Relaxed structures: amorphous Si73Al17Ge10 oxide

A learned potential made each cell by melting and quenching, and DFT then relaxed it at 0 K.

A cell of the glass, with its volume free (Al6Ge3O65Si25), relaxed in r2SCAN+rVV10:
99
Lattice="11.1217 0 0 0 11.1217 0 0 0 11.1217" pbc="T T T"
O 1.344 9.922 0.055
O 5.107 4.952 0.187
O 9.597 10.936 0.323
O 5.283 9.735 0.431
Si 4.664 3.436 0.494
O 7.818 8.774 0.484
Si 6.474 5.702 0.639
O 3.046 3.477 0.684
O 2.002 1.14 0.85
Si 1.671 2.696 0.96
O 7.583 1.532 1.201
Ge 9.195 9.51 1.279
Al 9.129 4.548 1.408
O 7.436 4.717 1.447
Si 1.756 10.757 1.38
Ge 0.007 6.873 1.476
O 6.065 6.975 1.541
O 10.544 8.502 1.708
O 1.653 6.345 1.789
O 5.305 2.928 1.882
O 3.162 10.218 1.948
Si 4.779 10.181 1.908
O 10 5.809 2.178
O 5.467 0.436 2.348
Si 6.377 1.766 2.26
O 9.704 3.182 2.314
O 0.588 10.741 2.475
O 1.185 2.899 2.61
O 8.963 10.35 2.795
Si 5.438 7.482 2.942
O 5.281 9.077 2.953
O 3.971 6.818 3.087
Si 2.394 6.514 3.224
Si 10.754 2.626 3.331
Si 10.402 10.728 3.482
O 6.999 2.199 3.686
O 10.353 1.193 3.891
O 2.487 5.034 4.039
O 1.571 7.627 3.993
O 6.409 7.18 4.193
Al 2.045 3.231 4.338
O 2.168 1.463 4.658
O 10.63 9.74 4.683
O 0.237 3.382 4.767
Al 0.822 8.707 5.133
Si 6.556 2.033 5.229
O 5.024 1.602 5.362
O 1.953 9.971 5.594
Al 3.419 5.232 5.66
O 5.074 5.541 5.674
Si 6.288 6.572 5.684
Si 1.814 0.399 5.801
O 7.575 0.954 5.867
O 2.942 3.538 5.881
O 7.681 5.795 6.015
O 9.129 3.569 6.103
O 6.67 3.38 6.155
O 0.268 7.666 6.397
Al 3.922 2.231 6.511
Ge 10.778 3.619 6.492
O 0.431 0.948 6.56
O 2.622 6.392 6.6
Si 7.822 4.353 6.692
O 6.155 7.666 6.872
O 2.996 0.686 7.009
O 0.401 5.038 6.958
Si 1.122 6.526 7.092
Si 7.628 0.442 7.391
O 7.174 10.03 7.396
O 4.549 9.591 7.473
O 9.2 0.501 7.795
Si 6.028 8.97 7.781
Si 10.691 1.012 7.933
O 4.471 2.763 8.04
Si 3.533 10.638 8.127
O 10.741 2.709 8.178
O 6.678 1.384 8.328
O 8.01 4.54 8.31
O 1.056 6.745 8.688
O 2.243 9.881 8.712
O 9.447 6.679 8.92
Si 5.244 1.773 9.023
O 0.32 0.381 9.202
O 4.347 0.401 9.202
Si 10.875 7.299 9.442
O 6.237 8.7 9.376
O 10.896 8.926 9.356
Si 8.481 5.523 9.53
Si 0.914 10.041 9.639
Al 10.278 3.097 10.028
O 9.039 1.938 10.16
O 7.26 10.986 10.343
O 7.262 6.131 10.381
O 5.29 2.439 10.492
O 9.369 4.549 10.579
Si 6.645 9.522 10.711
O 11.051 6.701 10.897
Si 8.36 0.83 11.076
O 0.499 3.13 11.096

A cell of the glass, with its volume free (Al6Ge4O67Si25), relaxed in r2SCAN+rVV10:
102
Lattice="11.8635 0 0 0 11.8635 0 0 0 11.8635" pbc="T T T"
O 6.243 9.265 0.042
O 10.094 4.157 0.055
Si 9.899 5.882 0.1
O 6.048 6.439 0.427
Si 11.377 3.116 0.462
Ge 0.966 5.647 0.515
O 2.338 6.632 0.624
Si 9.957 0.769 0.661
O 11.285 6.41 0.762
O 8.669 6.192 1.091
O 7.368 3.763 1.222
O 3.836 9.824 1.165
O 10.768 2.01 1.451
O 0.537 4.032 1.456
Ge 7.08 5.438 1.456
O 9.266 11.697 1.755
O 3.748 0.267 2.478
Si 4.043 10.569 2.614
O 2.428 2.709 2.729
O 6.226 5.718 2.942
Si 1.16 3.569 3.083
O 5.557 10.279 3.065
Ge 9.085 0.248 3.465
Al 2.953 1.29 3.604
O 8.112 1.723 3.601
O 1.42 5.105 3.555
O 2.963 9.888 3.582
O 11.791 9.861 3.964
O 0.148 2.851 4.058
O 10.587 0.436 4.187
Al 6.764 10.042 4.189
Al 1.524 10.497 4.225
O 8.241 10.804 4.188
O 1.516 0.389 4.327
Si 6.198 5.066 4.44
O 11.725 7.231 4.394
O 7.554 4.183 4.537
Al 0.011 1.295 4.865
Si 7.773 2.611 4.908
O 4.953 4.107 4.859
O 3.858 1.694 5
Ge 0.791 5.88 4.978
Si 11.765 8.702 5.048
O 6.15 6.321 5.441
O 6.594 8.907 5.405
O 6.406 2.085 5.629
O 1.516 9.03 5.616
Si 4.879 2.681 5.69
O 4.133 8.107 5.743
O 9.039 2.567 5.924
O 2.106 6.478 5.947
O 11.635 4.933 5.997
Si 5.697 7.753 6.021
Si 2.636 7.966 6.291
O 10.752 8.782 6.289
O 11.73 1.19 6.598
O 4.395 2.916 7.239
Si 9.123 2.837 7.517
Si 11.442 4.943 7.605
O 5.954 7.665 7.62
O 10.294 10.984 7.63
Si 10.914 0.609 7.843
Si 10.718 9.454 7.776
O 10.225 3.951 7.925
O 2.612 8.233 7.868
O 7.642 3.28 7.963
O 9.606 1.489 8.246
O 11.005 6.4 8.182
O 8.354 6.478 8.199
O 0.985 4.578 8.293
O 0.321 9.38 8.399
Si 6.801 6.721 8.595
O 6.101 5.281 8.748
Si 4.151 2.58 8.805
O 9.748 8.601 8.761
O 2.542 10.654 8.795
Si 9.702 6.99 8.935
Si 1.821 9.21 8.898
O 0.034 0.581 9.136
O 3.789 1.032 9.08
Si 6.777 3.866 9.194
O 2.934 3.414 9.48
O 5.546 2.889 9.577
Si 1.974 4.708 9.566
O 2.874 6.016 9.737
Si 3.118 11.686 9.883
O 6.863 7.504 10.018
O 7.774 4.073 10.422
O 1.876 8.618 10.381
O 9.723 6.498 10.493
Si 0.359 0.756 10.687
O 4.315 10.896 10.687
O 1.906 0.28 10.889
O 0.914 4.77 10.863
Al 2.823 7.282 10.899
O 0.221 2.346 11.111
O 4.408 8.115 11.058
Si 6.049 7.725 11.356
O 11.113 0.014 11.635
O 8.9 1.586 11.62
Si 4.667 9.717 11.697
Al 8.344 3.197 11.767

A cell of the glass, with its volume free (Al6Ge3O65Si25), relaxed in r2SCAN+rVV10:
99
Lattice="11.0784 0 0 0 11.0784 0 0 0 11.0784" pbc="T T T"
O 5.482 4.027 0.118
O 0.375 10.001 0.191
Si 7.277 10.019 0.393
O 6.962 8.5 0.89
Ge 2.999 6.382 0.986
Al 1.644 10.895 1.062
O 2.255 7.942 1.199
O 1.246 1.665 1.34
O 10.389 5.051 1.251
Si 7.855 7.2 1.254
O 7.363 2.609 1.571
Ge 5.722 3.125 1.596
O 2.009 5.08 1.637
O 3.442 10.453 1.593
O 7.59 11.03 1.61
O 4.679 1.729 1.784
O 4.48 6.561 1.851
O 9.666 1.628 2.102
O 9.168 7.729 2.052
O 7.027 6.183 2.186
Si 8.11 1.341 2.265
Si 0.538 5.234 2.263
Al 2.788 8.934 2.545
Si 4.235 0.442 2.628
Al 0.065 2.183 2.735
Si 5.584 5.845 2.801
O 1.395 10.129 2.798
O 5.372 4.233 2.89
O 0.519 6.673 3.03
O 0.316 3.899 3.244
O 5.446 10.789 3.386
Ge 9.951 7.166 3.506
O 3.107 0.789 3.743
O 7.625 1.168 3.816
O 3.608 8.438 3.951
Si 1.653 0.119 4.079
O 0.549 1.239 4.07
O 9.43 5.673 4.172
O 5.419 6.473 4.255
Si 6.688 11.057 4.401
O 9.883 8.585 4.52
O 7.47 9.659 4.566
Al 10.578 4.524 4.801
Si 4.281 7.375 4.98
O 9.694 3.201 5.417
Si 8.533 8.814 5.41
O 1.731 10.363 5.428
O 3.127 6.345 5.456
O 0.72 5.238 5.762
O 7.976 7.332 5.773
O 6.183 0.438 5.854
O 5.145 8.031 6.192
Si 2.156 5.455 6.399
O 2.852 3.995 6.619
O 5.059 2.57 6.756
Si 8.964 3.35 6.824
O 8.946 9.533 6.831
Si 1.576 9.638 6.837
O 7.683 2.384 6.939
O 0.293 8.674 6.869
Si 6.313 1.575 6.99
O 8.468 4.901 7.024
Si 8.158 6.465 7.15
O 2.809 8.668 7.131
Si 3.797 3.134 7.568
Si 5.61 7.839 7.733
Si 10.008 8.671 7.729
O 2.081 6.209 7.843
O 6.763 6.716 7.93
O 9.411 7.182 7.937
O 10.041 2.919 7.965
O 1.522 10.794 8.003
O 2.957 1.895 8.216
O 6.148 9.268 8.292
O 6.202 0.847 8.436
Si 2.796 7.569 8.364
O 4.373 7.344 8.64
Si 2.691 0.444 8.833
O 4.352 4.014 8.804
O 3.992 10.619 8.967
O 10.483 9.31 9.146
Si 5.613 10.567 9.085
Si 10.285 2.873 9.552
O 2.031 8.232 9.591
O 0.773 3.081 10.035
O 10 1.355 10.062
O 9.603 4.269 10.064
Al 10.073 10.711 10.255
O 2.143 0.734 10.402
Si 4.111 4.241 10.364
Al 0.512 8.385 10.363
O 3.428 5.703 10.527
O 10.91 6.801 10.524
O 8.541 10.041 10.526
O 5.961 10.525 10.658
Si 9.843 5.652 10.905
Si 1.792 2.282 10.957
O 3.141 3.1 11.017
O 8.38 6.353 11.052

A cell of the glass, with its volume free (Al6Ge3O65Si25), relaxed in r2SCAN+rVV10:
99
Lattice="11.4556 0 0 0 11.4556 0 0 0 11.4556" pbc="T T T"
Si 6.159 5.284 0.237
O 0.594 10.091 0.252
O 7.755 5.099 0.685
O 5.776 6.794 0.686
O 5.164 4.226 0.944
O 1.994 6.37 0.875
O 10.719 3.453 1.002
O 10.028 6.603 1.009
Al 7.925 1.393 1.241
O 2.867 11.425 1.301
O 7.345 11.224 1.373
Al 1.007 11.04 1.685
Si 8.708 5.943 1.754
O 0.519 1.205 1.856
O 6.722 2.421 1.921
O 6.004 9.05 2.011
O 9.386 1.484 2.089
Si 10.79 2.231 2.105
Si 6.233 7.485 2.09
O 4.063 2.145 2.222
Si 5.349 3.163 2.172
O 7.812 7.152 2.318
Si 1.824 6.283 2.501
Si 6.516 10.501 2.528
Si 3.765 0.589 2.553
O 0.482 5.471 2.808
O 5.144 11.309 2.835
O 9.308 5.066 2.948
O 0.455 10.027 2.93
O 3.098 5.496 3.095
O 1.732 7.742 3.18
O 5.401 6.79 3.281
O 11.007 3.066 3.497
O 5.289 4.103 3.511
Si 10.769 4.66 3.549
O 2.734 0.269 3.736
Si 4.546 5.517 3.797
Si 0.838 8.879 3.941
O 7.289 10.255 3.948
O 10.969 8.164 4.569
O 10.77 5.028 5.132
O 1.768 9.588 5.101
Si 2.644 10.955 5.155
O 4.383 5.751 5.391
Ge 7.812 10.521 5.578
O 4.147 10.612 5.627
O 8.456 0.679 5.697
O 8.795 7.005 5.736
Si 9.992 8.134 5.858
O 9.181 9.532 6.02
O 2.018 0.623 6.105
O 0.721 3.089 6.222
O 9.538 2.927 6.324
Si 10.805 3.945 6.315
O 6.824 5.061 6.369
Si 5.39 5.885 6.631
O 10.983 0.796 6.716
Si 9.463 1.357 6.747
Si 7.676 6.442 6.741
Si 0.955 1.578 6.793
O 6.261 7.297 6.843
O 6.626 10.357 6.858
O 10.932 7.84 7.134
Ge 4.932 10.619 7.179
O 10.599 4.79 7.708
O 4.517 5.528 7.931
O 4.587 0.708 7.952
O 4.215 9.372 8.142
O 8.402 6.169 8.186
O 8.946 1.15 8.286
O 1.528 1.828 8.273
Si 9.278 4.9 8.623
Al 11.403 7.949 8.738
O 8.362 3.614 8.848
O 4.401 3.151 9.004
O 1.132 9.187 9.097
Si 5.01 1.657 9.197
O 6.608 1.718 9.201
Si 8.125 2.075 9.31
Si 4.465 4.724 9.331
Al 3.047 9.181 9.342
O 0.079 0.172 9.617
Si 0.725 1.703 9.663
O 10.972 2.734 9.713
O 10.069 7.927 9.858
O 5.858 5.098 10.116
O 0.753 6.581 10.058
O 2.6 10.713 10.15
O 9.82 5.063 10.214
O 3.132 5.192 10.163
Si 0.94 10.426 10.209
O 3.101 7.792 10.327
O 4.626 1.094 10.646
O 1.79 1.781 10.849
Si 2.331 6.47 10.761
Ge 10.528 6.605 10.841
O 8.556 2.12 10.934
Al 9.969 3.316 10.962
Al 3.067 0.682 11.145

A cell of the glass, with its volume free (Al6Ge4O67Si25), relaxed in r2SCAN+rVV10:
102
Lattice="11.2992 0 0 0 11.2992 0 0 0 11.2992" pbc="T T T"
O 9.156 2.446 0.129
O 3.545 8.285 0.247
O 6.985 6.549 0.319
Si 7.34 10.004 0.498
O 5.807 9.559 0.678
Si 6.678 5.101 0.91
O 5.098 4.901 1.136
O 10.238 0.461 1.164
Si 10.235 2.037 1.225
O 0.35 2.721 1.305
O 9.747 4.881 1.302
O 2.569 4.682 1.384
Si 3.112 8.124 1.783
O 1.555 7.745 1.941
O 8.039 9.937 2.049
O 10.695 9.182 2.147
Si 3.949 5.256 2.178
O 7.397 4.672 2.337
Al 9.838 10.599 2.326
Al 1.393 3.495 2.438
O 3.885 6.839 2.441
O 3.431 9.535 2.528
Si 8.977 4.413 2.587
O 9.403 2.68 2.735
Si 0.436 8.325 2.964
O 0.762 4.757 3.375
O 1.971 2.273 3.489
O 4.097 4.43 3.54
O 10.967 7.123 3.701
Si 7.436 9.705 3.653
O 9.677 0.244 3.756
O 6.184 8.705 3.803
O 6.859 11.188 3.918
O 5.701 2.337 4.018
O 9.495 4.988 3.992
O 1.16 9.275 4.112
Ge 2.788 9.896 4.126
Si 9.445 1.74 4.216
Si 11.015 5.593 4.204
O 8.715 9.09 4.464
O 3.011 0.213 4.664
Si 4.772 3.495 4.69
Si 6.619 1.241 4.775
Si 2.456 1.733 4.911
O 8.039 1.986 4.94
O 3.787 8.914 5.149
O 10.555 2.254 5.221
Si 5.335 8.494 5.199
O 3.634 2.695 5.479
O 5.36 6.934 5.514
O 5.576 4.401 5.757
O 0.091 5.579 5.776
Si 9.224 8.588 5.969
O 6.032 0.799 6.204
O 1.484 1.745 6.199
O 8.271 7.339 6.344
O 10.753 8.051 6.323
O 6.086 9.435 6.318
Si 5.306 5.757 6.606
Si 11.239 1.81 6.656
O 8.978 9.907 6.878
Si 0.141 6.688 6.971
O 10.923 0.282 7.144
Si 5.71 10.801 7.118
O 8.538 4.853 7.318
O 3.948 5.698 7.421
O 4.126 10.703 7.483
Si 7.975 6.321 7.577
O 1.66 6.717 7.582
O 10.799 2.922 7.728
O 6.382 6.101 7.749
Si 9.993 10.559 7.992
O 2.13 4.013 8.095
Al 10 4.406 8.118
O 10.627 6.057 8.202
Si 2.615 5.588 8.281
O 6.491 11 8.537
O 4.356 1.897 8.849
Ge 3.624 0.253 8.919
O 10.516 9.316 8.882
O 9.221 0.203 9.045
O 1.998 0.999 8.951
Ge 2.732 2.64 9.017
O 8.242 7.221 8.981
O 7.654 2.36 9.26
Ge 7.627 0.632 9.474
O 5.495 8.293 9.745
Al 9.603 8.209 9.847
O 9.416 4.413 9.851
O 2.888 5.729 9.91
Al 6.985 7.563 10.226
O 3.979 10.533 10.279
Si 8.315 3.319 10.388
O 2.699 3.193 10.674
O 8.099 8.961 10.778
Si 4.681 9.173 10.814
O 0.642 4.886 10.879
Si 2.185 4.692 10.988
O 10.232 7.154 10.97
O 7.073 4.017 11.092
Al 10.364 5.485 11.094
O 7.401 0.192 11.172
